Relaxed point defects in Bi4MgO9 (P2/c)

Each is one defect in a periodic cell, named by the atoms that it adds and removes. Nearby atoms may have rearranged, and its site needn't be the most stable one. Unless it was free, the lattice is the bulk crystal's, which may come from another functional.

One interstitial H atom (Bi16HMg4O36, charge +1), loosely relaxed in r2SCAN:
57
Lattice="8.2583 -5.659 -0.0187 -8.2583 -5.659 0.0187 -1.0807 -5.659 -8.5179" pbc="T T T"
O -3.463 -13.929 -8.269
O -3.598 -8.281 -8.301
Bi -8.057 -10.369 -8.019
Bi 0.217 -10.202 -8.023
O 4.571 -11.253 -7.791
O -3.686 -11.222 -7.778
O -0.816 -6.55 -7.567
O -0.861 -12.057 -7.475
Bi -5.224 -12.836 -7.272
Bi 2.994 -12.796 -7.313
O -1.018 -9.156 -6.753
O -0.923 -14.856 -6.747
O -6.91 -11.098 -6.401
O 1.279 -11.02 -6.386
Mg 5.429 -9.835 -6.371
Mg -2.853 -9.894 -6.309
O -4.699 -9.125 -5.956
O 3.554 -9.129 -6.024
Bi -0.415 -12.894 -5.5
Bi -0.481 -7.245 -5.482
O 3.492 -6.372 -5.302
O -4.927 -6.472 -5.227
O -2.065 -5.636 -5.011
O -1.952 -11.241 -4.866
Bi -5.934 -10.216 -4.736
Bi 2.368 -10.239 -4.742
O 6.06 -8.311 -4.659
O -2.208 -8.357 -4.56
O 1.037 -8.76 -4.15
O -7.14 -8.701 -3.932
Bi -3.393 -6.793 -3.824
Bi 4.885 -6.802 -3.809
O 0.891 -5.72 -3.637
O 1.005 -11.427 -3.534
O -4.376 -4.898 -3.274
Bi -0.59 -9.99 -3.13
O 3.547 -5.118 -3.119
Bi -0.632 -4.166 -3.043
O 3.638 -7.89 -2.551
O -4.571 -7.902 -2.545
Mg 2.003 -6.724 -2.265
O -2.156 -6.102 -2.212
O 5.906 -5.949 -2.161
Mg -6.456 -7.22 -2.112
O -0.125 -2.161 -1.811
O 0.31 -7.727 -1.538
Bi 4.217 -4.123 -1.25
Bi -4.124 -4.129 -1.224
O -0.253 -10.517 -0.97
O -0.152 -4.874 -1.01
H 0.919 -8.135 -0.866
O -5.622 -5.783 -0.741
O 2.701 -5.719 -0.62
Bi 6.982 -6.753 -0.492
Bi -1.232 -6.676 -0.426
O 2.459 -3.021 -0.359
O 2.404 -8.753 -0.259

One interstitial H atom (Bi16HMg4O36, charge -1), loosely relaxed in r2SCAN:
57
Lattice="8.2583 -5.659 -0.0187 -8.2583 -5.659 0.0187 -1.0807 -5.659 -8.5179" pbc="T T T"
O -3.556 -13.878 -8.435
O -3.56 -8.244 -8.205
O 4.362 -11.217 -8.095
Bi 0.192 -10.211 -8.075
Bi 0.235 -15.658 -7.979
O -3.611 -11.21 -7.778
O -0.693 -12.181 -7.638
Bi 2.902 -12.832 -7.42
Bi -5.262 -12.719 -7.365
H -2.382 -14.212 -7.26
O -1.386 -6.153 -7.272
O -1.028 -9.092 -6.843
O -1.719 -14.597 -6.638
O 1.29 -10.967 -6.422
Mg 5.251 -10.481 -6.358
Mg -2.924 -9.738 -6.403
O 1.159 -5.617 -6.306
O -4.893 -9.199 -6.104
O 3.681 -9.147 -5.984
O 3.714 -11.885 -5.489
Bi -0.546 -7.184 -5.535
Bi -0.479 -12.791 -5.445
O 3.407 -6.487 -5.269
O -2.054 -11.237 -5.114
Bi -5.97 -10.352 -4.755
Bi 2.385 -10.177 -4.795
O -2.353 -8.332 -4.667
O -1.962 -5.601 -4.728
O -7.339 -8.839 -4.332
O 6.393 -8.077 -4.007
O 1.234 -8.686 -3.891
Bi -3.485 -6.835 -3.752
Bi 4.92 -6.642 -3.813
O 0.945 -11.417 -3.731
O -4.376 -10.438 -3.351
O 1.058 -5.755 -3.409
O -4.651 -5.048 -3.152
Bi -0.601 -4.188 -3.088
Bi -0.489 -9.792 -2.974
O -4.842 -7.83 -2.562
O 3.778 -7.792 -2.602
O 6.029 -5.815 -2.177
Mg 1.899 -7.227 -2.109
O -2.367 -6.083 -2.128
Mg -6.477 -6.696 -1.982
O 0.014 -7.919 -1.657
O 0.116 -2.225 -1.614
Bi -3.951 -4.109 -1.263
O 0.211 -10.841 -1.186
Bi 4.187 -4.117 -1.245
O -0.284 -4.805 -0.95
O 2.632 -5.667 -0.791
O 2.698 -8.543 -0.505
Bi 7.019 -6.754 -0.548
Bi -1.204 -6.689 -0.495
O -5.396 -5.656 -0.509
O 2.569 -3.017 -0.077

One interstitial H atom (Bi16HMg4O36, atomic moments summing to 0.9 μB), loosely relaxed in r2SCAN:
57
Lattice="8.2583 -5.659 -0.0187 -8.2583 -5.659 0.0187 -1.0807 -5.659 -8.5179" pbc="T T T"
O -3.501 -13.88 -8.367
O -3.546 -8.272 -8.192
O 4.401 -11.24 -8.066
Bi 0.201 -10.211 -8.07
Bi 0.193 -15.766 -8.01
O -3.634 -11.21 -7.745
O -0.726 -12.15 -7.605
H -2.218 -14.367 -7.472
Bi 2.943 -12.836 -7.365
Bi -5.208 -12.788 -7.314
O -1.273 -6.21 -7.322
O -1.56 -14.761 -6.83
O -0.988 -9.105 -6.794
O 1.321 -10.974 -6.423
Mg -2.889 -9.746 -6.373
O -7.123 -11.11 -6.279
Mg 5.256 -10.472 -6.345
O -4.822 -9.138 -6.03
O 3.692 -9.121 -5.983
O 3.726 -11.857 -5.479
Bi -0.504 -7.175 -5.505
Bi -0.433 -12.685 -5.401
O 3.35 -6.469 -5.239
O -2.054 -11.199 -5.046
Bi 2.375 -10.153 -4.786
Bi -5.948 -10.27 -4.714
O -1.954 -5.608 -4.743
O -2.272 -8.317 -4.606
O -7.305 -8.75 -4.265
O 6.295 -8.139 -4.22
O 1.19 -8.674 -3.908
Bi 4.888 -6.683 -3.811
O 0.905 -11.403 -3.748
Bi -3.461 -6.823 -3.745
O 1.048 -5.698 -3.422
O -4.363 -10.461 -3.322
O -4.689 -5.058 -3.142
Bi -0.595 -4.121 -3.078
Bi -0.558 -9.775 -2.996
O -4.819 -7.855 -2.592
O 3.74 -7.822 -2.558
O 6.022 -5.886 -2.189
Mg 1.853 -7.194 -2.118
O -2.446 -6.013 -2.078
Mg -6.479 -6.745 -2.039
O -0.054 -7.856 -1.714
O 0.076 -2.214 -1.699
O 0.144 -10.822 -1.189
Bi -4.011 -4.151 -1.237
Bi 4.186 -4.133 -1.239
O -0.284 -4.774 -0.944
O 2.63 -5.679 -0.788
Bi 7.014 -6.782 -0.546
Bi -1.221 -6.645 -0.491
O -5.463 -5.708 -0.532
O 2.563 -8.589 -0.439
O 2.57 -3.022 -0.105

Na in place of one Mg atom (Bi16Mg3NaO36, charge +1), loosely relaxed in r2SCAN:
56
Lattice="8.2583 -5.659 -0.0187 -8.2583 -5.659 0.0187 -1.0807 -5.659 -8.5179" pbc="T T T"
O -3.602 -8.272 -8.463
O -3.631 -13.863 -8.375
O -3.865 -11.149 -8.09
Bi -7.991 -10.23 -7.996
Bi 0.098 -10.219 -8.025
O -0.492 -6.638 -7.687
Bi -5.351 -12.753 -7.334
O -1.298 -11.852 -7.326
Bi 3.024 -13.038 -7.238
O 5.024 -11.609 -7.011
O -1.178 -9.103 -6.764
O -0.624 -14.732 -6.591
O -6.82 -11.065 -6.403
O 1.071 -11.064 -6.359
Mg -2.874 -10.305 -6.382
Na 5.384 -9.364 -6.404
O 3.132 -9.072 -6.193
O -4.571 -9.103 -6.001
O -2.512 -5.951 -5.772
Bi -0.513 -7.38 -5.545
Bi -0.397 -12.754 -5.43
O -4.449 -11.852 -5.438
O -5.255 -6.637 -5.077
Bi 2.244 -10.229 -4.767
O -1.883 -11.149 -4.675
Bi -5.846 -10.22 -4.738
O 6.141 -8.204 -4.408
O -2.145 -8.272 -4.3
O 0.857 -8.727 -4.203
O -6.991 -8.658 -3.927
Bi -3.559 -6.823 -3.843
Bi 4.913 -6.7 -3.668
O 1.067 -5.711 -3.593
O 3.944 -10.465 -3.516
O 0.974 -11.281 -3.398
O -4.432 -10.513 -3.2
Bi -0.495 -4.073 -3.087
Bi -0.666 -9.791 -2.923
O 3.512 -7.835 -2.661
O -4.587 -7.829 -2.367
O -2.215 -5.96 -2.418
Mg -6.463 -7.142 -2.114
Mg 1.796 -6.938 -2.131
O -0.08 -2.17 -1.88
O 5.808 -5.959 -1.848
O 0.08 -7.836 -1.602
Bi -4 -4.131 -1.323
Bi 4.087 -4.072 -1.177
O -0.234 -4.854 -1.046
O -5.64 -5.623 -0.847
O -0.352 -10.465 -0.748
O 2.525 -5.711 -0.669
Bi -1.322 -6.7 -0.596
Bi -1.108 -1.165 -0.404
O 2.323 -2.999 -0.321
O 2.734 -8.727 -0.06

Na in place of one Mg atom (Bi16Mg3NaO36, atomic moments summing to 0.9 μB), relaxed in r2SCAN:
56
Lattice="8.2583 -5.659 -0.0187 -8.2583 -5.659 0.0187 -1.0807 -5.659 -8.5179" pbc="T T T"
O 4.274 -11.36 -8.387
O -3.56 -14.011 -8.33
Bi 0.156 -10.224 -8.129
O -3.585 -8.312 -8.141
Bi 0.239 -15.681 -7.987
O -3.613 -11.272 -7.732
O -0.632 -12.243 -7.552
Bi 2.893 -12.85 -7.456
Bi -5.298 -12.78 -7.297
O -1.297 -6.239 -7.346
O -1.11 -9.122 -6.975
Na 5.221 -10.287 -6.585
Mg -2.992 -9.683 -6.469
O 1.089 -10.836 -6.253
O 1.13 -5.621 -6.326
O 3.289 -9.085 -6.209
O -4.966 -9.224 -6.14
O -1.944 -14.072 -5.783
Bi -0.544 -7.274 -5.623
Bi -0.199 -12.414 -5.358
O 3.593 -11.885 -5.445
O 3.342 -6.493 -5.228
O -2.027 -11.21 -5.095
O -2.43 -8.306 -4.854
Bi -6.026 -10.326 -4.763
Bi 2.456 -10.136 -4.708
O -1.761 -5.684 -4.682
O 5.738 -8.561 -4.598
O -7.491 -8.873 -4.421
Bi -3.441 -6.808 -3.806
Bi 4.897 -6.562 -3.82
O 1.052 -11.391 -3.627
O 1.412 -8.698 -3.6
O 1.039 -5.731 -3.365
O -4.409 -10.416 -3.342
O -4.354 -4.885 -3.23
Bi -0.65 -4.368 -3.108
Bi -0.423 -9.712 -2.849
O -4.806 -7.786 -2.598
O -1.917 -11.652 -2.392
O 3.955 -7.731 -2.446
O -2.307 -6.239 -2.096
Mg 1.975 -7.287 -2.036
Mg -6.482 -6.853 -1.881
O 0.071 -2.315 -1.639
O 0.102 -7.996 -1.475
Bi -3.879 -4.184 -1.176
Bi 4.169 -4.05 -1.246
O 0.167 -10.851 -1.137
O -0.309 -4.966 -0.97
O 2.637 -5.672 -0.733
O -5.504 -5.607 -0.536
Bi -1.247 -1.182 -0.549
O 2.755 -8.584 -0.442
Bi -1.21 -6.818 -0.366
O 2.49 -2.989 -0.209

Na in place of one Mg atom (Bi40Mg9NaO90, charge -1), loosely relaxed in r2SCAN:
140
Lattice="-7.1777 -5.659 8.5366 -9.339 0 -8.4993 8.2583 -11.318 -0.0187" pbc="T T T"
O -9.265 -0.666 -7.405
Bi -5.311 -7.158 -7.298
O -0.765 -9.029 -6.685
Na -2.87 -9.85 -6.38
O -7.043 -5.318 -6.345
O -4.983 -9.05 -6.099
O -4.764 -3.48 -6.001
Bi -8.679 -1.533 -5.462
O -4.73 -11.993 -5.346
O -4.892 -6.427 -5.224
O -2.057 -5.562 -4.981
O -1.803 -11.296 -4.717
Bi -5.938 -10.216 -4.732
Bi -5.928 -4.575 -4.698
O -10.464 -2.636 -4.621
O -2.087 -8.232 -4.406
O 1.108 -8.696 -3.951
O -7.105 -8.689 -3.857
Bi -3.363 -12.408 -3.792
Bi -3.377 -6.717 -3.777
O -7.082 -3.036 -3.845
O -7.256 -11.398 -3.528
O 0.995 -11.403 -3.527
O -7.288 -5.732 -3.504
O -4.39 -10.497 -3.318
O 3.86 -10.519 -3.314
O -4.414 -4.83 -3.26
O -12.689 -4.885 -3.242
Bi -0.627 -9.837 -3.051
Bi -8.842 -9.805 -3.019
Bi -8.846 -4.15 -2.994
Bi -0.595 -4.127 -3.003
O -4.594 -13.521 -2.577
O -4.573 -7.82 -2.508
O -4.529 -2.135 -2.452
Mg -6.46 -12.848 -2.118
Mg -6.469 -7.198 -2.128
Mg 1.783 -7.179 -2.133
O -10.578 -5.97 -2.126
O -2.361 -5.934 -2.079
Mg -6.465 -1.536 -2.109
O -2.461 -11.643 -2.013
O -0.14 -13.467 -1.779
O -8.352 -13.478 -1.729
O -8.364 -7.835 -1.741
O -0.084 -7.821 -1.729
Bi -4.079 -9.807 -1.257
Bi 4.207 -9.835 -1.207
Bi -12.342 -4.135 -1.216
Bi -4.076 -4.15 -1.224
O -8.499 -10.507 -0.983
O -8.521 -4.852 -0.954
O -0.249 -4.867 -0.971
O -0.275 -10.525 -0.945
O -5.635 -11.377 -0.744
O 2.588 -11.403 -0.73
O -13.911 -5.73 -0.678
O -5.638 -5.727 -0.723
O 2.616 -5.709 -0.749
Bi -1.298 -1.089 -0.454
O -5.815 -14.344 -0.403
Bi -9.538 -12.378 -0.447
Bi -1.284 -12.401 -0.428
Bi -9.537 -6.748 -0.446
Bi -1.264 -6.748 -0.443
O -5.85 -3.028 -0.375
O -5.823 -8.674 -0.337
O 2.471 -8.697 -0.3
O 5.685 -8.237 0.133
O -2.473 -13.95 0.348
O -10.709 -8.293 0.344
O 5.394 -11.297 0.445
O -2.448 -8.294 0.35
O -2.454 -2.635 0.396
Bi -6.984 -15.863 0.498
Bi -6.995 -10.217 0.459
Bi 1.265 -10.243 0.468
Bi -6.994 -4.573 0.47
Bi 1.268 -4.561 0.45
O -10.887 -5.591 0.747
O -2.625 -11.259 0.803
O -10.856 -11.228 0.765
O -2.613 -5.602 0.771
O -8.022 -12.071 1.001
O 0.242 -12.135 0.991
O -7.998 -6.464 0.966
O 0.269 -6.46 0.976
Bi 4.013 -12.851 1.213
Bi -4.197 -12.811 1.261
Bi -12.449 -7.17 1.262
Bi -4.174 -7.177 1.257
O 0.079 -3.464 1.705
O -8.175 -9.123 1.759
O 0.101 -9.147 1.776
O -8.181 -3.481 1.751
O -5.89 -16.714 2.122
Mg -1.808 -15.453 2.125
O -5.889 -10.95 2.12
Mg -1.79 -9.807 2.147
O -5.931 -5.33 2.148
Mg -1.796 -4.107 2.138
O 2.297 -11.071 2.152
Mg -10.052 -9.818 2.154
O -3.703 -14.801 2.504
O -3.657 -9.112 2.546
O -3.679 -3.484 2.563
Bi 0.577 -12.842 3.032
Bi -7.679 -7.171 3.015
Bi 0.603 -7.158 3.024
Bi -7.606 -12.805 3.073
O -3.877 -12.113 3.313
O -12.103 -6.476 3.309
O -3.863 -6.468 3.312
O -0.984 -11.262 3.525
O -9.244 -5.604 3.478
O -0.973 -5.598 3.514
Bi -4.86 -15.898 3.815
Bi -4.856 -10.203 3.821
Bi -4.867 -4.57 3.829
O -1.173 -13.96 3.923
O -9.39 -8.291 3.947
O -1.128 -8.291 3.941
O 2.218 -14.338 4.59
O -6.037 -8.667 4.635
Bi -2.339 -12.409 4.729
Bi -2.32 -6.751 4.719
Bi -10.571 -6.738 4.723
O -6.217 -11.358 5.011
O -6.213 -5.714 5.043
O -3.334 -10.497 5.236
Bi 0.481 -15.464 5.528
O -3.53 -13.48 6.005
O -3.488 -7.829 6.038
O -9.375 -5.988 6.299
O -1.253 -11.606 6.373
Mg -5.373 -7.168 6.423
O -7.229 -7.857 6.871
Bi -2.981 -9.798 7.288
O 0.81 -16.156 7.584
O -4.712 -8.678 8.214

One O vacancy (Bi24Mg6O53), relaxed in r2SCAN:
83
Lattice="8.2583 -5.659 -0.0187 1.0807 -5.659 8.5179 -10.4197 0 -17.0172" pbc="T T T"
O -2.603 -6.082 -15.679
Mg -4.199 -4.854 -14.861
O -5.653 -3.492 -14.366
Bi -1.564 -7.036 -14.008
O -3.015 -5.527 -13.187
Bi -6.949 -4.535 -13.166
O -8.1 -3.042 -12.32
Bi -4.458 -6.828 -12.195
O -0.039 -5.77 -11.933
O -5.557 -5.005 -11.667
Bi -1.643 -4.155 -11.458
O -5.517 -2.228 -11.101
Mg -7.399 -1.583 -10.571
O -3.4 -6.246 -10.482
O -0.992 -7.998 -10.035
Bi -5.056 -4.157 -9.693
O -1.271 -4.951 -9.413
O 1.626 -5.708 -9.191
O -6.699 -5.554 -9.059
Bi -2.207 -6.825 -8.854
O -6.607 -2.88 -8.922
O -3.508 -2.596 -8.071
Bi 0.202 -9.893 -8.042
O -3.322 -8.382 -8.024
Bi 0.228 -4.591 -8.027
O -3.511 -5.663 -7.653
O -0.649 -6.59 -7.451
Bi -5.036 -7.255 -7.153
Bi -5.249 -1.505 -7.25
O -0.973 -3.471 -6.812
O 1.261 -5.207 -6.295
Mg -2.868 -4.078 -6.338
O -7.217 -5.254 -6.165
O -4.833 -3.531 -5.981
Bi -0.245 -6.894 -5.212
O 3.26 -6.458 -5.164
O -4.785 -6.44 -5.173
O -1.901 -5.506 -4.879
O -2.311 -2.628 -4.713
Bi -5.946 -4.617 -4.644
Bi 2.37 -4.519 -4.634
O -1.876 -8.152 -4.354
O 1.096 -3.05 -3.958
O 1.188 -8.726 -3.76
Bi 4.841 -6.762 -3.827
Bi -3.266 -6.726 -3.745
O 0.898 -5.701 -3.494
O -4.371 -4.86 -3.252
O 3.852 -4.897 -3.225
Bi -0.549 -4.028 -2.858
O 3.726 -7.814 -2.479
O 6.126 -6.165 -2.269
Mg 1.821 -7.26 -2.001
O -2.317 -5.944 -2.025
O -0.092 -7.845 -1.616
O 0.135 -2.246 -1.466
Bi 4.211 -9.802 -1.256
Bi 4.213 -4.192 -1.158
O -0.162 -4.889 -0.923
O 2.61 -5.688 -0.725
Bi 7 -6.778 -0.455
O 2.439 -8.705 -0.363
Bi -1.244 -6.725 -0.377
O 2.657 -3.067 -0.063
O 5.801 -8.26 0.398
O 5.335 -5.613 0.437
Bi 1.32 -4.541 0.528
O -2.569 -5.575 0.805
O 0.302 -6.429 1.024
Bi 4.025 -7.236 1.279
O 0.113 -3.402 1.688
Mg 6.514 -9.741 2.182
O 2.412 -5.299 2.192
O 4.631 -9.092 2.636
Bi 0.543 -7.195 3.024
O 4.842 -6.231 3.083
O -1.004 -5.599 3.52
O 7.138 -8.258 3.91
O 2.114 -5.729 4.969
Bi 0.574 -4.181 5.564
O 4.6 -7.844 5.93
Mg 2.918 -6.865 6.547
O 1.027 -5.121 7.463

Pb in place of one Bi atom (Bi15Mg4O36Pb, charge +1), loosely relaxed in r2SCAN:
56
Lattice="8.2583 -5.659 -0.0187 -8.2583 -5.659 0.0187 -1.0807 -5.659 -8.5179" pbc="T T T"
O -3.592 -13.877 -8.207
O -3.936 -11.134 -8.029
Bi -8.059 -10.26 -8.046
Bi 0.126 -10.194 -8.036
O 4.657 -11.453 -7.66
O -0.769 -6.51 -7.587
O -1.205 -11.874 -7.357
Bi 2.982 -12.893 -7.278
Bi -5.345 -12.802 -7.294
O -0.967 -14.784 -6.796
O -1.166 -9.075 -6.834
O -6.924 -10.986 -6.393
O 1.157 -10.963 -6.35
Mg -2.858 -10.101 -6.299
Mg 5.42 -9.816 -6.322
O 3.502 -9.159 -6.016
O -4.609 -9.079 -5.982
Bi -0.457 -12.813 -5.497
Bi -0.511 -7.224 -5.512
O -4.594 -11.907 -5.401
O -4.967 -6.449 -5.159
O -2.039 -5.622 -5.004
O -1.923 -11.236 -4.801
Bi -5.863 -10.195 -4.737
Bi 2.322 -10.213 -4.694
O 6.064 -8.297 -4.633
O -2.166 -8.293 -4.455
O 1.116 -8.672 -3.952
O -7.045 -8.664 -3.929
Bi 4.892 -6.777 -3.769
Bi -3.4 -6.745 -3.788
O 1.034 -5.724 -3.595
O 0.991 -11.374 -3.495
O -4.473 -10.594 -3.21
O 3.878 -10.501 -3.24
Bi -0.538 -4.164 -3.078
Bi -0.603 -9.821 -3.007
O 3.644 -7.892 -2.566
O -4.519 -7.852 -2.441
Mg 1.797 -7.094 -2.165
O -2.333 -5.839 -2.154
Mg -6.447 -7.2 -2.144
O 5.89 -5.944 -2.085
O -0.095 -2.198 -1.81
O -0.058 -7.817 -1.701
Pb -4.055 -4.207 -1.186
Bi 4.137 -4.157 -1.224
O -0.248 -10.548 -0.958
O -0.191 -4.904 -1.038
O -5.594 -5.775 -0.705
O 2.574 -5.751 -0.658
Bi 7.003 -6.8 -0.507
Bi -1.313 -6.712 -0.503
O 2.396 -3.02 -0.362
O 2.562 -8.731 -0.253
O -2.746 -2.688 -0.14

Pb in place of one Bi atom (Bi15Mg4O36Pb, atomic moments summing to 0.9 μB), loosely relaxed in r2SCAN:
56
Lattice="8.2583 -5.659 -0.0187 -8.2583 -5.659 0.0187 -1.0807 -5.659 -8.5179" pbc="T T T"
O -3.701 -14.01 -8.253
O -3.532 -8.274 -8.16
Pb -7.993 -10.201 -8.143
Bi 0.274 -10 -8.093
O 4.473 -11.247 -7.908
O -3.647 -11.315 -7.737
O -1.061 -13.161 -7.386
Bi 2.929 -12.835 -7.371
O -1.011 -6.236 -7.439
Bi -5.324 -12.751 -7.312
O -1.188 -14.585 -7.021
O -1.002 -8.955 -6.742
Mg 5.251 -9.918 -6.587
O 1.123 -11.017 -6.366
Mg -2.874 -9.687 -6.399
O -7.163 -10.883 -6.265
O -4.82 -9.139 -6.066
O 3.486 -9.123 -6.041
Bi -0.527 -7.076 -5.502
O 3.297 -12.079 -5.311
Bi -0.281 -12.689 -5.165
O 3.326 -6.45 -5.249
O -1.979 -11.255 -5.05
O -2.119 -5.484 -5.025
Bi 2.287 -10.219 -4.764
Bi -5.931 -10.21 -4.686
O -2.279 -8.233 -4.673
O 6.328 -8.209 -4.218
O 1.117 -8.718 -3.931
Bi -3.439 -6.705 -3.855
Bi 4.885 -6.737 -3.852
O -7.088 -8.674 -3.788
O 0.876 -11.445 -3.569
O -4.295 -10.471 -3.378
O 1.061 -5.703 -3.422
O 3.741 -10.54 -3.3
Bi -0.637 -9.764 -3.025
Bi -0.536 -4.191 -2.874
O -4.535 -7.846 -2.573
O 3.675 -7.831 -2.602
O -2.331 -5.991 -2.175
O 5.954 -6.014 -2.165
Mg 1.828 -7.159 -2.066
Mg -6.37 -7.225 -2.037
O -0.11 -7.889 -1.807
O 0.036 -2.328 -1.525
Bi 4.281 -4.174 -1.301
Bi -4.049 -4.088 -1.314
O -0.187 -10.605 -1.076
O 2.729 -5.692 -0.751
O -0.21 -5.132 -0.802
O -5.481 -5.731 -0.725
Bi -1.359 -6.869 -0.499
Bi 7.005 -6.749 -0.481
O 2.497 -8.616 -0.447
O 2.615 -2.886 -0.434

Pb in place of one Bi atom (Bi39Mg10O90Pb, charge -1), relaxed in r2SCAN:
140
Lattice="-7.1777 -5.659 8.5366 -9.339 0 -8.4993 8.2583 -11.318 -0.0187" pbc="T T T"
O -3.54 -8.297 -8.185
O -9.105 -0.816 -7.517
Bi -5.265 -7.176 -7.259
O -1.027 -9.086 -6.728
Mg -2.876 -9.808 -6.394
O -7.01 -5.361 -6.369
O -4.762 -9.141 -6.004
O -4.785 -3.495 -6.007
Bi -8.737 -1.495 -5.508
O -4.948 -6.478 -5.198
O -2.037 -11.246 -4.992
O -2.089 -5.621 -5.018
Bi -5.934 -10.232 -4.697
Bi 2.302 -10.248 -4.715
Bi -5.948 -4.574 -4.701
O -10.483 -2.632 -4.607
O -2.227 -8.305 -4.522
O -7.115 -8.686 -3.904
O 1.138 -8.691 -3.913
O -7.116 -3.036 -3.871
Bi -3.387 -12.405 -3.809
Bi -3.408 -6.745 -3.781
Bi -3.404 -1.1 -3.803
O -7.276 -11.384 -3.49
O 0.973 -11.386 -3.474
O -7.306 -5.727 -3.506
O -4.399 -10.508 -3.286
O 3.844 -10.521 -3.302
O -12.661 -4.865 -3.265
O -4.43 -4.862 -3.268
Bi -8.843 -9.816 -2.996
Bi -0.596 -9.812 -3.001
Bi -8.864 -4.14 -2.997
Bi -0.567 -4.131 -3.005
O -4.565 -13.493 -2.544
O -4.59 -7.831 -2.481
O -4.583 -2.185 -2.498
Mg -6.433 -12.88 -2.072
O -2.328 -11.641 -2.122
Mg -6.469 -7.176 -2.111
Mg 1.797 -7.182 -2.134
O -10.566 -6.012 -2.129
O -2.344 -5.969 -2.111
Mg -6.472 -1.533 -2.106
O -2.338 -0.341 -2.133
O -8.346 -13.509 -1.725
O -0.101 -13.509 -1.724
O -8.335 -7.86 -1.712
O -0.088 -7.838 -1.741
Bi 4.194 -9.815 -1.253
Bi -4.078 -9.805 -1.231
Bi -12.325 -4.153 -1.209
Bi -4.08 -4.137 -1.232
O -8.519 -4.872 -0.956
O -0.253 -4.856 -0.96
O -8.519 -10.521 -0.947
O -0.264 -10.514 -0.947
O -5.636 -11.369 -0.727
O 2.624 -11.386 -0.737
O -13.802 -5.727 -0.672
O -5.643 -5.719 -0.725
O 2.629 -5.723 -0.74
Bi -1.269 -6.745 -0.45
Bi -1.25 -1.082 -0.453
O -5.752 -14.298 -0.397
Bi -9.525 -12.414 -0.434
Bi -1.277 -12.407 -0.439
Bi -9.531 -6.762 -0.436
O -5.807 -8.682 -0.309
O 2.459 -8.691 -0.341
O -5.821 -3.024 -0.33
O -10.746 -8.285 0.343
O -2.445 -8.293 0.348
O -2.444 -2.629 0.337
O -2.445 -13.944 0.389
Pb -6.976 -15.819 0.479
Bi -6.993 -10.225 0.479
Bi 1.274 -10.231 0.461
Bi -6.995 -4.572 0.472
Bi 1.281 -4.576 0.456
O -2.632 -11.251 0.747
O 5.623 -11.252 0.709
O -10.878 -11.262 0.765
O -10.877 -5.589 0.76
O -2.614 -5.597 0.756
O -7.993 -12.116 0.984
O 0.257 -12.121 0.979
O -8.004 -6.464 0.985
O 0.265 -6.47 0.965
Bi 4.083 -12.825 1.224
Bi -12.488 -7.109 1.238
Bi -4.204 -12.847 1.251
Bi -4.179 -7.178 1.254
O -8.193 -9.134 1.758
O 0.095 -9.14 1.753
O -8.174 -3.484 1.766
O 0.107 -3.505 1.758
Mg -1.809 -15.447 2.141
O -5.912 -10.985 2.138
O 2.329 -11.003 2.137
Mg -1.791 -9.799 2.134
Mg -1.789 -4.128 2.141
O -5.95 -16.696 2.196
Mg -10.075 -9.802 2.16
O -5.932 -5.338 2.15
O -3.707 -14.81 2.516
O -3.666 -9.133 2.527
O -3.683 -3.483 2.51
Bi -7.701 -12.894 3.021
Bi 0.586 -12.847 3.02
Bi -7.674 -7.183 3.032
Bi 0.596 -7.169 3.02
O -3.853 -12.124 3.302
O 4.432 -12.102 3.262
O -12.099 -6.469 3.314
O -3.851 -6.464 3.297
O -0.966 -11.26 3.521
O -9.233 -5.607 3.532
O -0.974 -5.604 3.516
Bi -4.854 -10.228 3.815
Bi -4.853 -4.568 3.818
O -1.163 -13.955 3.897
O -9.405 -8.306 3.941
O -1.139 -8.299 3.917
O 2.225 -14.348 4.603
O -6.049 -8.677 4.569
Bi -2.322 -12.41 4.719
Bi -2.322 -6.76 4.714
O -6.189 -5.722 5.032
O -6.174 -11.356 5.057
O -3.314 -10.514 5.231
Bi 0.498 -15.487 5.52
O -3.491 -13.495 6.028
O -3.503 -7.858 6.003
O -1.24 -11.646 6.386
Mg -5.354 -7.144 6.46
O -7.245 -7.845 6.783
Bi -2.984 -9.797 7.286
O 0.821 -16.203 7.535
O -4.719 -8.682 8.195
